Relaxed surfaces of NdRbTi2O6 (P4/mmm)

Miller indices refer to the conventional cell with roughly a = 3.8 Å, c = 10.7 Å. A slab's termination, or an adsorbate's site, needn't be the most stable one. Unless it was free, the lattice is the bulk crystal's, which may come from another functional.

A (001) slab (2 Nd, 12 O, 2 Rb and 4 Ti atoms), relaxed in r2SCAN:
20
Lattice="5.3668 0 0 0 5.3668 0 0 0 26.6274" pbc="T T F"
Rb 2.683 0 8.569
O 0 0 9.474
O 2.683 2.683 9.474
Ti 0 0 11.138
Ti 2.683 2.683 11.138
O 1.347 1.336 11.807
O 4.02 1.336 11.807
O 1.347 4.031 11.807
O 4.02 4.031 11.807
Nd 2.683 0 13.329
Nd 0 2.683 13.299
O 1.336 1.347 14.82
O 4.031 1.347 14.82
O 1.336 4.02 14.82
O 4.031 4.02 14.82
Ti 0 0 15.49
Ti 2.683 2.683 15.49
O 0 0 17.154
O 2.683 2.683 17.154
Rb 0 2.683 18.058

A (102) slab (4 Nd, 24 O, 4 Rb and 8 Ti atoms), relaxed in r2SCAN:
40
Lattice="3.7949 0 0 0 13.1409 0 0 0 26.9345" pbc="T T F"
O 1.897 9.987 7.895
O 0 6.452 8.117
O 0 3.325 8.245
Ti 0 10.38 8.493
Nd 1.897 7.568 8.711
Rb 1.897 1.307 8.976
Ti 0 4.756 9.106
O 0 11.847 9.294
O 1.897 5.268 9.521
O 0 8.97 9.684
O 0 4.204 11.101
O 1.897 7.772 11.115
O 0 1.208 11.274
Ti 0 8.315 11.597
Nd 1.897 5.439 11.884
Rb 1.897 12.009 11.879
Ti 0 2.579 12.239
O 1.897 3.112 12.625
O 0 9.666 12.579
O 0 6.717 12.746
O 0 2.03 14.189
O 1.897 5.635 14.31
O 0 12.222 14.356
Ti 0 6.168 14.695
Nd 1.897 3.308 15.051
Rb 1.897 9.879 15.055
Ti 0 0.432 15.338
O 0 7.539 15.661
O 1.897 0.975 15.819
O 0 4.543 15.833
O 0 12.918 17.251
O 1.897 3.479 17.414
O 0 10.041 17.641
Ti 0 3.991 17.828
Rb 1.897 7.44 17.958
Nd 1.897 1.179 18.223
Ti 0 11.508 18.442
O 0 5.422 18.69
O 0 2.295 18.818
O 1.897 11.901 19.04

A (100) slab (3 Nd, 18 O, 3 Rb and 6 Ti atoms), relaxed in r2SCAN:
30
Lattice="3.7949 0 0 0 10.7274 0 0 0 27.2848" pbc="T T F"
O 1.897 9.04 7.863
Ti 0 8.394 8.169
O 0 6.742 8.287
Nd 1.897 10.678 9.797
O 0 1.265 9.885
O 0 9.075 9.895
Rb 1.897 5.412 10.001
O 0 3.774 11.522
Ti 0 2.096 11.627
O 1.897 1.45 11.72
O 1.897 9.227 11.721
Ti 0 8.529 11.841
O 0 6.859 11.908
Nd 1.897 0 13.642
O 0 1.5 13.624
Rb 1.897 5.364 13.642
O 0 9.228 13.66
Ti 0 2.198 15.444
O 0 3.868 15.377
O 1.897 1.5 15.564
O 1.897 9.277 15.564
Ti 0 8.632 15.658
O 0 6.953 15.763
Rb 1.897 5.315 17.284
O 0 1.652 17.39
O 0 9.463 17.4
Nd 1.897 0.049 17.488
O 0 3.985 18.998
Ti 0 2.333 19.115
O 1.897 1.688 19.422

A (101) slab (6 Nd, 36 O, 6 Rb and 12 Ti atoms), relaxed in r2SCAN with the first 22 atoms held:
60
Lattice="7.5898 0 0 0 11.3789 0 0 0 26.633" pbc="T T F"
Rb 1.897 3.158 11.528
Rb 5.692 3.158 11.528
O 1.897 10.268 12.03
O 5.692 10.268 12.03
Ti 0 10.902 12.254
Ti 3.795 10.902 12.254
O 0 1.095 12.81
O 3.795 1.095 12.81
O 0 6.794 12.814
O 3.795 6.794 12.814
Nd 1.897 8.215 13.316
Nd 5.692 8.215 13.316
O 0 3.956 13.823
O 3.795 3.956 13.823
O 0 9.635 13.819
O 3.795 9.635 13.819
Ti 0 5.528 14.379
Ti 3.795 5.528 14.379
O 1.897 6.161 14.603
O 5.692 6.161 14.603
Rb 1.897 1.893 15.105
Rb 5.692 1.893 15.105
O 1.897 0.081 8.226
O 5.692 0.134 8.26
Rb 1.897 4.355 8.336
Ti 0.013 0.637 8.727
Ti 3.782 0.637 8.727
O 0.106 2.233 9.168
O 3.689 2.233 9.168
O 0.006 8.158 9.356
O 3.789 8.158 9.356
Nd 1.897 9.407 9.711
Nd 5.692 9.395 9.703
O 0.095 5.234 10.248
O 3.7 5.234 10.248
O 0.003 10.955 10.247
O 3.792 10.955 10.247
Ti 0.007 6.817 10.792
Ti 3.788 6.817 10.792
O 5.692 7.416 11.039
O 1.897 7.449 11.053
O 1.897 9.014 15.594
O 5.692 8.981 15.58
Ti 3.802 9.613 15.841
Ti 7.582 9.613 15.841
O 3.797 5.474 16.386
O 7.587 5.474 16.386
O 3.889 11.196 16.385
O 7.495 11.196 16.385
Nd 1.897 7.035 16.929
Nd 5.692 7.023 16.922
O 3.801 8.271 17.277
O 7.584 8.271 17.277
O 3.9 2.818 17.465
O 7.484 2.818 17.465
Ti 3.808 4.414 17.906
Ti 7.577 4.414 17.906
Rb 5.692 0.696 18.297
O 1.897 4.917 18.373
O 5.692 4.97 18.407
